Relaxed point defects in Al4C2SeS (I-4)

Each is one defect in a periodic cell, named by the atoms that it adds and removes. Nearby atoms may have rearranged, and its site needn't be the most stable one. Unless it was free, the lattice is the bulk crystal's, which may come from another functional.

Be in place of one Al atom (Al31BeC16S8Se8, charge -1), loosely relaxed in r2SCAN:
64
Lattice="-10.1978 0 0 0 -10.1978 0 -5.0989 -5.0989 9.7406" pbc="T T T"
C -10.166 -10.12 0.043
Se -7.696 -7.683 0.043
Se -2.536 -2.541 0.011
C -5.097 -0.004 0.001
Al -4.236 -8.953 1.237
Be -9.469 -8.922 1.202
Al -5.98 -6.372 1.21
Al -0.818 -6.395 1.226
Al -9.336 -3.851 1.237
Al -4.232 -3.855 1.238
Al -0.811 -1.19 1.248
Al -5.978 -1.23 1.263
S -7.655 -10.197 2.41
S -2.551 -10.199 2.438
C -10.169 -7.722 2.376
C -5.098 -7.652 2.428
S -7.643 -5.103 2.432
S -2.539 -5.105 2.427
C -5.095 -2.554 2.434
C -10.185 -2.539 2.43
Al -8.865 -11.861 3.606
Al -3.793 -11.889 3.625
Al -11.477 -8.506 3.598
Al -6.417 -8.543 3.594
Al -8.905 -6.843 3.581
Al -3.792 -6.793 3.619
Al -11.485 -3.408 3.619
Al -6.398 -3.415 3.624
Se -10.195 -10.205 4.867
Se -5.091 -10.198 4.873
C -12.733 -7.651 4.862
C -7.643 -7.659 4.854
Se -10.188 -5.111 4.852
Se -5.097 -5.105 4.868
C -12.738 -2.553 4.865
C -7.642 -2.552 4.87
Al -11.877 -11.5 6.107
Al -6.778 -11.502 6.107
Al -8.506 -8.902 6.097
Al -3.404 -8.893 6.109
Al -11.881 -6.395 6.107
Al -6.786 -6.411 6.102
Al -8.505 -3.806 6.104
Al -3.405 -3.796 6.11
S -10.196 -12.749 7.306
S -5.095 -12.745 7.297
C -12.742 -10.202 7.303
C -7.641 -10.196 7.301
S -10.189 -7.65 7.305
S -5.09 -7.639 7.315
C -12.739 -5.094 7.307
C -7.638 -5.103 7.305
Al -11.464 -14.414 8.529
Al -6.331 -14.441 8.52
Al -14.022 -11.083 8.517
Al -8.946 -11.057 8.494
Al -11.445 -9.337 8.498
Al -6.339 -9.336 8.503
Al -8.943 -5.96 8.504
Al -14.046 -5.904 8.543
Se -7.655 -12.747 9.732
C -15.286 -10.205 9.737
C -10.195 -10.2 9.735
Se -12.746 -7.646 9.737

Be in place of one Al atom (Al31BeC16S8Se8, charge +1), loosely relaxed in r2SCAN:
64
Lattice="-10.1978 0 0 0 -10.1978 0 -5.0989 -5.0989 9.7406" pbc="T T T"
Se -2.507 -7.661 0.003
Se -2.534 -2.537 0.009
Se -7.749 -7.693 0.091
Be -8.919 -9.401 0.86
Al -4.221 -8.945 1.231
Al -5.956 -6.379 1.229
Al -0.932 -6.241 1.208
Al -9.323 -3.838 1.22
Al -4.253 -3.847 1.217
Al -5.945 -1.245 1.233
Al -0.802 -1.226 1.239
S -7.672 -10.201 2.377
S -2.51 -10.175 2.422
C -5.085 -7.659 2.428
S -7.621 -5.082 2.425
S -2.586 -5.075 2.441
C -10.18 -2.554 2.425
C -5.089 -2.544 2.424
C -10.377 -7.313 2.711
Al -8.886 -11.886 3.611
Al -3.786 -11.887 3.616
Al -6.386 -8.531 3.604
Al -3.816 -6.784 3.636
Al -11.499 -3.387 3.601
Al -6.382 -3.393 3.629
Al -11.566 -8.549 3.714
Al -8.762 -6.719 3.678
Se -10.242 -5.129 4.839
Se -10.181 -10.189 4.861
Se -5.107 -10.214 4.851
C -7.594 -7.664 4.883
C -2.6 -7.643 4.918
Se -5.088 -5.087 4.869
C -12.734 -2.545 4.856
C -7.649 -2.548 4.865
Al -11.879 -11.505 6.103
Al -6.784 -11.501 6.105
Al -8.502 -8.892 6.112
Al -3.437 -8.935 6.134
Al -11.887 -6.42 6.137
Al -6.751 -6.396 6.117
Al -8.481 -3.804 6.107
Al -3.396 -3.793 6.098
S -10.205 -12.767 7.296
S -5.089 -12.75 7.287
C -12.751 -10.231 7.313
C -7.645 -10.2 7.3
S -10.186 -7.651 7.302
S -5.092 -7.651 7.302
C -12.729 -5.085 7.304
C -7.625 -5.098 7.308
Al -11.442 -14.427 8.513
Al -6.287 -14.437 8.489
Al -14.063 -11.089 8.503
Al -8.937 -11.071 8.494
Al -11.441 -9.363 8.487
Al -6.351 -9.325 8.488
Al -14.026 -5.999 8.453
Al -8.933 -5.954 8.502
C -10.184 -15.288 9.739
C -10.199 -10.225 9.731
C -5.095 -10.176 9.723
Se -12.72 -7.664 9.719
C -15.231 -5.108 9.728

Be in place of one Al atom (Al31BeC16S8Se8, atomic moments summing to 0.6 μB), loosely relaxed in r2SCAN:
64
Lattice="-10.1978 0 0 0 -10.1978 0 -5.0989 -5.0989 9.7406" pbc="T T T"
C -10.16 -10.119 0.021
Se -7.722 -7.687 0.042
Se -2.518 -2.53 0.012
C -5.098 -0.003 0.004
Al -4.237 -8.952 1.234
Be -9.5 -8.934 1.229
Al -5.984 -6.37 1.229
Al -0.825 -6.38 1.216
Al -9.331 -3.851 1.235
Al -4.234 -3.858 1.248
Al -5.984 -1.23 1.261
Al -0.795 -1.2 1.272
S -7.674 -10.189 2.4
S -2.532 -10.195 2.427
C -10.168 -7.711 2.372
C -5.098 -7.655 2.427
S -7.646 -5.1 2.433
S -2.534 -5.105 2.425
C -5.097 -2.551 2.43
C -10.172 -2.544 2.437
Al -8.86 -11.859 3.615
Al -3.794 -11.892 3.626
Al -11.47 -8.528 3.61
Al -6.424 -8.542 3.59
Al -8.905 -6.826 3.595
Al -3.791 -6.794 3.616
Al -11.483 -3.411 3.62
Al -6.396 -3.418 3.63
Se -10.19 -10.204 4.876
Se -5.093 -10.197 4.86
C -12.726 -7.651 4.856
C -7.646 -7.657 4.854
Se -10.189 -5.11 4.861
Se -5.091 -5.107 4.865
C -12.735 -2.552 4.861
C -7.639 -2.549 4.872
Al -11.877 -11.506 6.11
Al -6.779 -11.497 6.109
Al -8.505 -8.897 6.107
Al -3.401 -8.902 6.1
Al -11.879 -6.403 6.111
Al -6.786 -6.406 6.1
Al -8.503 -3.8 6.109
Al -3.405 -3.798 6.105
S -10.202 -12.751 7.314
S -5.088 -12.737 7.29
C -12.739 -10.203 7.3
C -7.642 -10.195 7.304
S -10.186 -7.647 7.311
S -5.093 -7.643 7.3
C -12.744 -5.096 7.305
C -7.635 -5.101 7.306
Al -11.47 -14.427 8.533
Al -6.328 -14.403 8.496
Al -14.03 -11.073 8.51
Al -8.946 -11.066 8.494
Al -11.447 -9.332 8.495
Al -6.341 -9.334 8.503
Al -14.05 -5.95 8.514
Al -8.941 -5.957 8.511
Se -7.651 -12.747 9.734
C -15.286 -10.197 9.733
C -10.198 -10.202 9.734
Se -12.746 -7.65 9.736

Zn in place of one Al atom (Al31C16S8Se8Zn, charge -1), loosely relaxed in r2SCAN:
64
Lattice="-10.1978 0 0 0 -10.1978 0 -5.0989 -5.0989 9.7406" pbc="T T T"
Se -7.625 -7.635 0.002
Al -4.223 -8.952 1.234
Zn -9.487 -8.941 1.232
Al -5.957 -6.361 1.214
Al -0.854 -6.339 1.245
Al -4.232 -3.855 1.236
Al -9.325 -3.85 1.234
Al -0.843 -1.251 1.222
Al -5.955 -1.242 1.258
S -7.588 -10.237 2.447
S -2.538 -10.199 2.437
C -5.088 -7.651 2.428
S -7.633 -5.092 2.434
S -2.557 -5.084 2.436
C -5.082 -2.558 2.435
C -10.184 -2.55 2.432
C -10.245 -7.574 2.492
Al -8.864 -11.868 3.607
Al -3.788 -11.887 3.627
Al -11.503 -8.481 3.641
Al -6.407 -8.534 3.599
Al -8.897 -6.788 3.626
Al -3.798 -6.788 3.629
Al -11.485 -3.405 3.627
Al -6.389 -3.411 3.626
C -12.736 -12.747 4.871
Se -10.194 -10.195 4.862
Se -5.084 -10.199 4.871
C -7.638 -7.657 4.856
C -2.562 -7.643 4.887
Se -10.195 -5.09 4.878
Se -5.09 -5.098 4.877
C -7.639 -2.553 4.867
Al -11.872 -11.497 6.109
Al -6.773 -11.506 6.104
Al -8.501 -8.904 6.095
Al -3.414 -8.899 6.117
Al -11.884 -6.396 6.114
Al -6.787 -6.409 6.097
Al -8.513 -3.793 6.101
Al -3.401 -3.791 6.118
S -10.183 -12.742 7.304
S -5.092 -12.748 7.306
C -12.739 -10.199 7.302
C -7.638 -10.202 7.295
S -10.192 -7.655 7.297
S -5.1 -7.666 7.292
C -12.733 -5.094 7.308
C -7.664 -5.11 7.279
Al -6.355 -14.467 8.475
Al -11.455 -14.417 8.525
Al -14.02 -11.075 8.515
Al -8.937 -11.061 8.495
Al -11.44 -9.341 8.499
Al -6.338 -9.34 8.493
Al -14.047 -5.96 8.489
Al -8.95 -5.965 8.491
Se -7.638 -12.753 9.729
C -15.286 -10.196 9.734
C -10.184 -10.198 9.733
Se -12.734 -7.651 9.734
Se -7.657 -7.661 9.736
C -5.144 -5.169 9.669
C -10.186 -5.104 9.739

Zn in place of one Al atom (Al31C16S8Se8Zn, charge +1), loosely relaxed in r2SCAN:
64
Lattice="-10.1978 0 0 0 -10.1978 0 -5.0989 -5.0989 9.7406" pbc="T T T"
Al -4.236 -8.942 1.227
Al -5.959 -6.344 1.228
Al -0.888 -6.317 1.212
Al -9.339 -3.834 1.224
Al -4.225 -3.847 1.245
Al -5.958 -1.236 1.24
Zn -9.314 -8.92 1.285
Al -0.87 -1.214 1.289
S -7.612 -10.234 2.441
S -2.556 -10.18 2.441
C -5.095 -7.642 2.42
S -7.65 -5.101 2.412
S -2.563 -5.086 2.429
C -10.191 -2.537 2.43
C -5.097 -2.548 2.426
C -10.294 -7.596 2.461
Al -8.876 -11.869 3.614
Al -3.798 -11.886 3.628
Al -6.389 -8.524 3.605
Al -8.87 -6.797 3.597
Al -3.81 -6.777 3.628
Al -11.495 -3.396 3.616
Al -6.395 -3.4 3.626
Al -11.535 -8.496 3.668
C -7.641 -7.659 4.845
Se -10.206 -5.115 4.83
C -12.74 -12.74 4.862
Se -10.198 -10.19 4.86
Se -5.096 -10.194 4.873
C -2.582 -7.63 4.894
Se -5.1 -5.089 4.866
C -7.647 -2.546 4.861
Al -11.88 -11.489 6.109
Al -6.778 -11.493 6.101
Al -8.511 -8.889 6.101
Al -3.427 -8.883 6.125
Al -11.878 -6.39 6.109
Al -6.784 -6.395 6.089
Al -8.518 -3.788 6.084
Al -3.407 -3.782 6.107
S -10.186 -12.741 7.279
S -5.096 -12.743 7.296
C -12.751 -10.188 7.298
C -7.643 -10.185 7.292
S -10.194 -7.644 7.299
S -5.114 -7.618 7.317
C -12.726 -5.071 7.297
C -7.676 -5.103 7.271
Al -6.381 -14.396 8.45
Al -11.426 -14.412 8.5
Al -14.036 -11.054 8.506
Al -8.939 -11.047 8.482
Al -11.45 -9.326 8.488
Al -6.34 -9.323 8.492
Al -8.952 -5.957 8.496
Al -14.008 -5.932 8.491
Se -12.74 -12.74 9.709
Se -7.654 -12.74 9.727
C -10.193 -10.189 9.72
C -5.098 -10.184 9.727
Se -12.747 -7.636 9.731
Se -7.645 -7.639 9.735
C -10.189 -5.095 9.734
C -5.176 -5.135 9.673

Zn in place of one Al atom (Al31C16S8Se8Zn, atomic moments summing to 0.6 μB), loosely relaxed in r2SCAN:
64
Lattice="-10.1978 0 0 0 -10.1978 0 -5.0989 -5.0989 9.7406" pbc="T T T"
Se -2.535 -2.536 0
Al -4.235 -8.951 1.232
Al -5.957 -6.357 1.224
Al -0.873 -6.337 1.226
Al -9.333 -3.85 1.235
Al -4.226 -3.855 1.243
Al -5.948 -1.249 1.247
Zn -9.346 -8.945 1.295
Al -0.863 -1.228 1.291
S -7.597 -10.251 2.447
S -2.549 -10.19 2.444
C -5.092 -7.651 2.427
S -7.641 -5.106 2.426
S -2.555 -5.091 2.433
C -5.086 -2.56 2.433
C -10.182 -2.548 2.439
C -10.274 -7.602 2.474
Al -8.87 -11.879 3.624
Al -3.794 -11.892 3.632
Al -6.396 -8.534 3.606
Al -8.884 -6.804 3.613
Al -3.803 -6.787 3.63
Al -11.491 -3.408 3.625
Al -6.391 -3.413 3.626
Al -11.522 -8.503 3.66
Se -10.195 -5.111 4.85
Se -10.193 -10.197 4.865
Se -5.088 -10.199 4.879
C -7.639 -7.665 4.851
C -2.569 -7.641 4.89
Se -5.095 -5.1 4.874
C -7.637 -2.557 4.869
C -12.736 -2.548 4.868
Al -11.877 -11.496 6.109
Al -6.778 -11.503 6.105
Al -8.504 -8.903 6.098
Al -3.414 -8.895 6.123
Al -11.878 -6.399 6.108
Al -6.788 -6.407 6.089
Al -8.516 -3.798 6.091
Al -3.399 -3.795 6.107
S -5.089 -12.751 7.304
S -10.182 -12.746 7.29
C -12.742 -10.199 7.304
C -7.637 -10.196 7.297
S -10.189 -7.653 7.298
S -5.104 -7.636 7.314
C -12.722 -5.087 7.297
C -7.666 -5.112 7.277
Al -11.432 -14.421 8.505
Al -6.378 -14.411 8.454
Al -14.028 -11.067 8.511
Al -8.94 -11.058 8.485
Al -11.441 -9.337 8.492
Al -6.34 -9.336 8.498
Al -14.01 -5.959 8.479
Al -8.952 -5.966 8.492
Se -12.731 -12.753 9.72
Se -7.648 -12.749 9.733
C -15.289 -10.196 9.734
C -10.185 -10.197 9.728
Se -12.74 -7.65 9.738
C -5.166 -5.163 9.661
C -10.186 -5.104 9.737

Bi in place of one Se atom (Al32BiC16S8Se7, charge -1), loosely relaxed in r2SCAN:
64
Lattice="-10.1978 0 0 0 -10.1978 0 -5.0989 -5.0989 9.7406" pbc="T T T"
C -10.194 -10.197 0.024
Se -2.544 -2.546 0.002
Al -4.244 -8.955 1.227
Al -5.957 -6.349 1.209
Al -0.869 -6.32 1.219
Al -9.324 -3.881 1.22
Al -4.235 -3.855 1.211
Al -5.948 -1.247 1.227
Al -9.341 -8.944 1.268
Al -0.85 -1.254 1.267
S -7.599 -10.202 2.403
S -2.587 -10.193 2.405
C -10.197 -7.59 2.404
C -5.096 -7.64 2.411
S -7.629 -5.102 2.419
S -2.558 -5.098 2.422
C -10.191 -2.609 2.403
C -5.095 -2.563 2.411
Al -8.855 -11.962 3.592
Al -3.804 -11.9 3.615
Al -6.388 -8.496 3.616
Al -11.534 -8.436 3.59
Al -8.892 -6.789 3.636
Al -3.82 -6.766 3.62
Al -11.497 -3.41 3.635
Al -6.372 -3.435 3.617
Bi -10.203 -10.195 4.864
Se -5.098 -10.201 4.856
C -7.595 -7.602 4.866
C -2.589 -7.602 4.865
Se -10.194 -5.1 4.879
Se -5.096 -5.1 4.866
C -7.599 -2.599 4.865
C -2.593 -2.596 4.865
Al -11.958 -11.538 6.136
Al -6.789 -11.499 6.093
Al -8.433 -8.855 6.138
Al -3.404 -8.897 6.093
Al -11.896 -6.393 6.116
Al -6.759 -6.375 6.114
Al -8.494 -3.804 6.115
Al -3.431 -3.823 6.111
S -10.202 -12.789 7.328
S -5.1 -12.76 7.312
C -12.803 -10.203 7.327
C -7.587 -10.193 7.325
S -10.19 -7.608 7.332
S -5.09 -7.634 7.313
C -12.756 -5.1 7.318
C -7.634 -5.098 7.319
Al -11.441 -14.445 8.503
Al -6.344 -14.434 8.52
Al -14.076 -11.07 8.507
Al -8.94 -11.051 8.46
Al -11.452 -9.347 8.466
Al -6.318 -9.326 8.51
Al -14.047 -5.96 8.519
Al -8.949 -5.951 8.502
Se -12.752 -12.751 9.735
Se -7.652 -12.744 9.735
C -10.193 -10.201 9.706
C -5.097 -10.2 9.735
Se -12.744 -7.654 9.734
C -10.193 -5.1 9.735

Bi in place of one Se atom (Al32BiC16S8Se7, charge +3), relaxed in r2SCAN:
64
Lattice="-10.1978 0 0 0 -10.1978 0 -5.0989 -5.0989 9.7406" pbc="T T T"
C -5.095 -5.095 0.001
C -10.191 -5.045 0.014
Al -9.361 -8.941 1.205
Al -4.282 -8.935 1.194
Al -5.976 -6.338 1.217
Al -0.884 -6.32 1.21
Al -4.23 -3.854 1.231
Al -9.288 -3.817 1.237
Al -5.946 -1.279 1.235
Al -0.9 -1.214 1.193
S -2.612 -10.184 2.355
C -10.2 -7.621 2.392
C -5.131 -7.646 2.403
S -7.657 -5.089 2.438
S -2.551 -5.085 2.427
C -5.081 -2.561 2.433
S -7.698 -10.202 2.46
C -10.229 -2.468 2.481
Al -11.651 -8.356 3.487
Al -3.816 -11.832 3.598
Al -6.397 -8.53 3.602
Al -8.92 -6.769 3.61
Al -3.856 -6.771 3.597
Al -11.502 -3.463 3.635
Al -6.325 -3.461 3.631
Al -8.673 -1.885 3.554
Bi -10.439 -10.372 4.668
C -7.657 -7.652 4.842
C -2.615 -7.602 4.841
C -12.734 -12.711 4.856
Se -5.105 -10.198 4.863
Se -10.199 -5.099 4.871
Se -5.094 -5.114 4.861
C -7.552 -2.632 4.897
Al -6.751 -11.521 6.104
Al -3.43 -8.887 6.06
Al -11.911 -6.394 6.073
Al -6.775 -6.389 6.127
Al -8.493 -3.833 6.108
Al -3.457 -3.845 6.128
Al -8.345 -8.804 6.24
Al -12.065 -11.75 6.422
S -10.212 -7.713 7.239
S -10.195 -12.775 7.337
S -5.078 -12.733 7.314
C -12.727 -10.159 7.299
C -7.633 -10.233 7.31
S -5.101 -7.658 7.29
C -12.755 -5.114 7.292
C -7.651 -5.113 7.312
Al -11.471 -14.48 8.504
Al -6.361 -14.435 8.503
Al -14.052 -11.057 8.531
Al -8.946 -11.061 8.524
Al -11.422 -9.318 8.522
Al -6.338 -9.307 8.497
Al -14.066 -5.964 8.488
Al -8.945 -5.967 8.503
Se -12.752 -12.749 9.726
Se -7.653 -12.742 9.73
Se -7.654 -7.66 9.73
Se -12.748 -7.636 9.738
C -10.221 -5.125 9.729
C -5.103 -5.095 9.72

Bi in place of one Se atom (Al32BiC16S8Se7, charge +2, atomic moments summing to 0.7 μB), relaxed in r2SCAN:
64
Lattice="-10.1978 0 0 0 -10.1978 0 -5.0989 -5.0989 9.7406" pbc="T T T"
C -10.204 -5.052 0.022
Al -9.359 -8.937 1.214
Al -4.267 -8.949 1.198
Al -5.973 -6.346 1.215
Al -0.886 -6.316 1.221
Al -4.237 -3.859 1.228
Al -9.304 -3.821 1.248
Al -5.945 -1.269 1.225
Al -0.895 -1.217 1.213
S -7.648 -10.208 2.423
S -2.596 -10.195 2.389
C -10.206 -7.615 2.396
C -5.117 -7.649 2.399
S -7.655 -5.096 2.434
S -2.553 -5.087 2.43
C -5.092 -2.564 2.421
C -10.223 -2.48 2.483
Al -11.629 -8.363 3.519
Al -8.678 -12.032 3.56
Al -3.825 -11.866 3.61
Al -6.388 -8.53 3.595
Al -8.918 -6.77 3.608
Al -3.852 -6.769 3.603
Al -6.333 -3.465 3.626
Al -11.507 -3.441 3.653
Bi -10.347 -10.308 4.714
C -7.642 -7.646 4.833
Se -5.106 -10.201 4.859
C -2.62 -7.603 4.852
Se -10.202 -5.103 4.871
Se -5.101 -5.119 4.862
C -7.552 -2.63 4.889
C -2.586 -2.568 4.865
Al -6.745 -11.528 6.102
Al -3.432 -8.894 6.077
Al -11.919 -6.391 6.08
Al -6.769 -6.381 6.112
Al -8.5 -3.825 6.103
Al -3.456 -3.842 6.131
Al -8.326 -8.805 6.222
Al -12.049 -11.659 6.308
S -10.212 -7.728 7.229
S -10.206 -12.766 7.315
S -5.091 -12.745 7.328
C -12.778 -10.174 7.327
C -7.629 -10.236 7.308
S -5.111 -7.654 7.295
C -12.761 -5.117 7.304
C -7.65 -5.112 7.303
Al -11.462 -14.466 8.494
Al -6.359 -14.438 8.5
Al -14.066 -11.052 8.54
Al -8.955 -11.069 8.51
Al -11.448 -9.341 8.512
Al -6.339 -9.311 8.506
Al -14.065 -5.967 8.499
Al -8.943 -5.965 8.491
Se -12.757 -12.754 9.731
Se -7.656 -12.746 9.731
C -10.199 -10.199 9.733
Se -7.657 -7.657 9.731
Se -12.748 -7.644 9.738
C -10.211 -5.125 9.715
C -5.107 -5.097 9.73

Bi in place of one Se atom (Al64BiC32S16Se15, charge +1, atomic moments summing to 1.4 μB), relaxed in r2SCAN:
128
Lattice="0 -10.1978 -9.7406 -10.1978 0 -9.7406 10.1978 0 -9.7406" pbc="T T T"
C -0.002 -10.196 -29.215
Al -1.427 -8.356 -25.65
Bi -0.002 -10.193 -24.427
Al -3.431 -8.879 -23.123
Al -1.716 -6.366 -23.115
Al 1.832 -8.782 -22.983
C -2.574 -10.178 -21.897
S -5.103 -7.648 -21.906
S -0.002 -7.648 -21.923
Al -6.353 -9.334 -20.719
Al -1.247 -9.334 -20.708
Al 3.87 -9.332 -20.702
Al -3.851 -5.955 -20.713
Al 1.252 -5.95 -20.726
Al -1.247 -4.231 -20.717
C -5.107 -10.192 -19.475
Se 7.642 -7.65 -19.483
Se -7.652 -7.65 -19.47
Se -2.545 -7.647 -19.483
Se 2.544 -7.649 -19.495
C -5.098 -5.099 -19.471
C -0.002 -5.108 -19.487
Se -2.547 -2.547 -19.47
Al 4.23 -6.345 -18.257
Al 0.879 -3.872 -18.265
Al -9.345 -8.945 -18.243
Al -4.234 -8.95 -18.241
Al 0.861 -8.948 -18.24
Al 5.945 -8.94 -18.243
Al -0.856 -6.353 -18.242
Al -5.956 -6.348 -18.236
Al -4.24 -3.85 -18.235
Al -0.855 -1.251 -18.242
S 7.631 -10.187 -17.055
C 5.079 -7.641 -17.054
S 2.555 -5.106 -17.053
C 0.002 -2.58 -17.06
C -5.092 -7.65 -17.047
C 0.003 -7.649 -17.045
S -2.544 -5.104 -17.045
Al -6.381 -8.525 -15.86
Al -1.296 -8.512 -15.851
Al 3.784 -8.506 -15.859
Al -8.903 -6.761 -15.851
Al -3.784 -6.8 -15.859
Al 1.304 -6.792 -15.852
Al 6.339 -6.744 -15.853
Al 3.858 -3.454 -15.853
Al -6.415 -3.398 -15.86
Al 1.425 -1.84 -15.91
Al -3.817 -1.674 -15.86
Al -1.295 -3.437 -15.848
Se 5.094 -10.192 -14.616
C -2.546 -7.653 -14.609
C -7.621 -7.62 -14.621
C 2.547 -7.649 -14.607
C 7.571 -7.576 -14.602
Se -5.099 -5.098 -14.638
Se 0.005 -5.104 -14.602
Se 5.1 -5.098 -14.582
Se 10.192 -5.095 -14.605
C -2.578 -2.577 -14.619
C 2.625 -2.618 -14.603
Al -3.405 -8.902 -13.372
Al 1.686 -8.899 -13.371
Al -6.76 -6.355 -13.366
Al -1.686 -6.411 -13.367
Al 3.405 -6.413 -13.358
Al -8.515 -3.784 -13.37
Al -3.442 -3.841 -13.367
Al 1.717 -3.832 -13.376
Al 6.794 -3.783 -13.359
Al -6.796 -1.295 -13.373
Al 3.432 -1.32 -13.381
Al -1.83 -1.416 -13.241
C 2.547 -10.196 -12.173
S -0.002 -7.651 -12.173
S -5.102 -7.648 -12.181
C -7.649 -5.084 -12.176
C -2.552 -5.11 -12.175
C 2.553 -5.112 -12.159
C 7.644 -5.084 -12.16
S 0.001 -2.55 -12.182
S -5.099 -2.548 -12.181
S 5.103 -2.55 -12.165
C 2.574 -0.019 -12.158
C 7.648 0 -12.172
Al -1.249 -9.338 -10.979
Al -3.855 -5.964 -10.978
Al 1.246 -5.966 -10.976
Al -6.346 -4.232 -10.979
Al -1.253 -4.248 -10.983
Al 3.854 -4.245 -10.973
Al -8.952 -0.856 -10.979
Al -3.872 -0.865 -10.959
Al 1.25 -0.862 -10.965
Al 6.351 -0.862 -10.978
Se -2.546 -2.548 -9.754
C -5.101 -5.097 -9.746
C 0 -5.09 -9.746
Se 2.546 -2.551 -9.745
Se -7.644 -2.546 -9.743
C 0.001 0.001 -9.738
C 5.104 -0.003 -9.735
Al -0.878 -6.328 -8.525
Al -4.231 -3.852 -8.515
Al 0.856 -3.845 -8.502
Al -5.947 -1.256 -8.502
Al -0.861 -1.249 -8.502
Al 4.234 -1.248 -8.502
C -0.005 -7.618 -7.319
S -2.555 -5.091 -7.312
S 2.544 -5.095 -7.307
C -5.081 -2.556 -7.314
C -0.003 -2.547 -7.306
C 5.092 -2.547 -7.307
S -7.633 -0.009 -7.315
S -2.545 0.001 -7.311
S 2.545 -0.001 -7.311
Al -1.305 -3.404 -6.113
Al -3.785 -1.69 -6.12
Al 1.295 -1.685 -6.112
C -2.548 -2.546 -4.867
C 2.544 -2.543 -4.871
Se -5.093 -0.006 -4.875
Se -0.001 0.001 -4.872
Al -1.687 -1.297 -3.629
S 0 -2.545 -2.433

Bi in place of one Se atom (Al64BiC32S16Se15, atomic moments summing to 0.7 μB), relaxed in r2SCAN:
128
Lattice="0 -10.1978 -9.7406 -10.1978 0 -9.7406 10.1978 0 -9.7406" pbc="T T T"
Al -1.394 -8.377 -25.619
Bi 0.001 -10.191 -24.347
Al -3.42 -8.886 -23.122
Al 1.823 -8.808 -23.081
Al -1.702 -6.375 -23.103
C -2.583 -10.196 -21.906
S 0.006 -7.627 -21.917
S -0.001 -2.545 -21.908
Al -6.351 -9.335 -20.716
Al -1.247 -9.34 -20.739
Al 3.869 -9.334 -20.706
Al -3.852 -5.956 -20.72
Al 1.244 -5.955 -20.732
Al -1.248 -4.232 -20.712
C -5.107 -10.196 -19.473
C 0.001 -10.196 -19.493
Se -7.653 -7.652 -19.465
Se -2.545 -7.653 -19.499
Se 7.649 -7.652 -19.468
Se 2.546 -7.647 -19.493
C -5.099 -5.1 -19.479
C -0.001 -5.106 -19.486
Se -2.546 -2.546 -19.465
Se 2.549 -2.545 -19.469
C -0.001 0.001 -19.464
Al 0.86 -8.948 -18.251
Al 4.231 -6.348 -18.25
Al 0.864 -3.869 -18.256
Al 5.956 -8.953 -18.229
Al -9.342 -8.949 -18.223
Al -4.232 -8.948 -18.249
Al -0.862 -6.353 -18.248
Al -5.955 -6.349 -18.243
Al -4.243 -3.852 -18.242
Al -0.855 -1.251 -18.224
C -5.083 -7.646 -17.056
S -2.548 -5.108 -17.055
C -0.002 -2.586 -17.054
S 7.63 -10.192 -17.041
C 0 -7.65 -17.049
C 5.084 -7.644 -17.049
S 2.553 -5.106 -17.049
Al -6.38 -8.494 -15.857
Al -1.299 -8.512 -15.853
Al 3.788 -8.51 -15.854
Al -3.784 -6.793 -15.86
Al 1.3 -6.79 -15.852
Al -6.413 -3.406 -15.861
Al 1.388 -1.824 -15.88
Al -3.82 -1.704 -15.857
Al -8.884 -6.776 -15.84
Al 6.351 -6.752 -15.848
Al -1.314 -3.422 -15.841
Al 3.846 -3.444 -15.849
Se -5.094 -10.197 -14.615
C -2.546 -7.652 -14.609
C 2.545 -7.651 -14.608
C -7.579 -7.578 -14.62
C 7.579 -7.577 -14.596
Se -5.098 -5.099 -14.636
Se 0 -5.105 -14.604
Se 5.099 -5.097 -14.588
C -2.618 -2.618 -14.62
C 2.616 -2.616 -14.598
Al -3.407 -8.899 -13.368
Al 1.685 -8.9 -13.368
Al -1.688 -6.408 -13.365
Al 3.406 -6.41 -13.361
Al -6.753 -6.348 -13.371
Al -8.511 -3.788 -13.367
Al -3.446 -3.848 -13.373
Al 1.704 -3.822 -13.364
Al 6.793 -3.786 -13.361
Al -6.792 -1.298 -13.369
Al 3.42 -1.311 -13.379
Al -1.821 -1.389 -13.344
S 0 -7.654 -12.167
S -5.092 -7.645 -12.171
S 5.091 -7.649 -12.168
C -7.645 -5.081 -12.169
C -2.554 -5.113 -12.168
C 2.552 -5.115 -12.161
C 7.646 -5.082 -12.161
S -5.106 -2.553 -12.173
S -0.007 -2.566 -12.182
S 5.105 -2.549 -12.168
C -7.652 0 -12.169
C 2.585 0.001 -12.165
C 7.65 0.001 -12.167
Al -1.248 -9.339 -10.969
Al -3.851 -5.967 -10.97
Al 1.248 -5.967 -10.971
Al -6.348 -4.228 -10.971
Al -1.244 -4.242 -10.991
Al 3.853 -4.244 -10.979
Al -8.951 -0.858 -10.969
Al -3.87 -0.865 -10.965
Al 1.251 -0.853 -10.996
Al 6.35 -0.863 -10.973
Se -2.544 -2.549 -9.753
Se 2.546 -2.546 -9.76
C -5.1 -5.097 -9.738
C 0 -5.092 -9.744
C 5.106 0.001 -9.732
Al -0.863 -6.332 -8.515
Al -4.23 -3.848 -8.508
Al 0.863 -3.845 -8.507
Al 4.233 -1.25 -8.51
Al -5.955 -1.245 -8.49
Al -0.858 -1.248 -8.512
C 0.001 -7.616 -7.311
S -2.552 -5.092 -7.308
S 2.549 -5.092 -7.315
C -5.083 -2.551 -7.308
C 5.083 -2.552 -7.317
C 0 -2.546 -7.31
S -7.629 -0.006 -7.303
S -2.544 0.001 -7.314
S 2.545 -0.001 -7.314
Al -1.3 -3.405 -6.112
Al -3.788 -1.685 -6.113
Al 1.299 -1.684 -6.114
Se 0 -5.092 -4.866
C -2.545 -2.545 -4.866
C 2.546 -2.544 -4.871
Se 0.001 0.001 -4.871
Se 5.094 -0.001 -4.876
Al -1.685 -1.296 -3.626
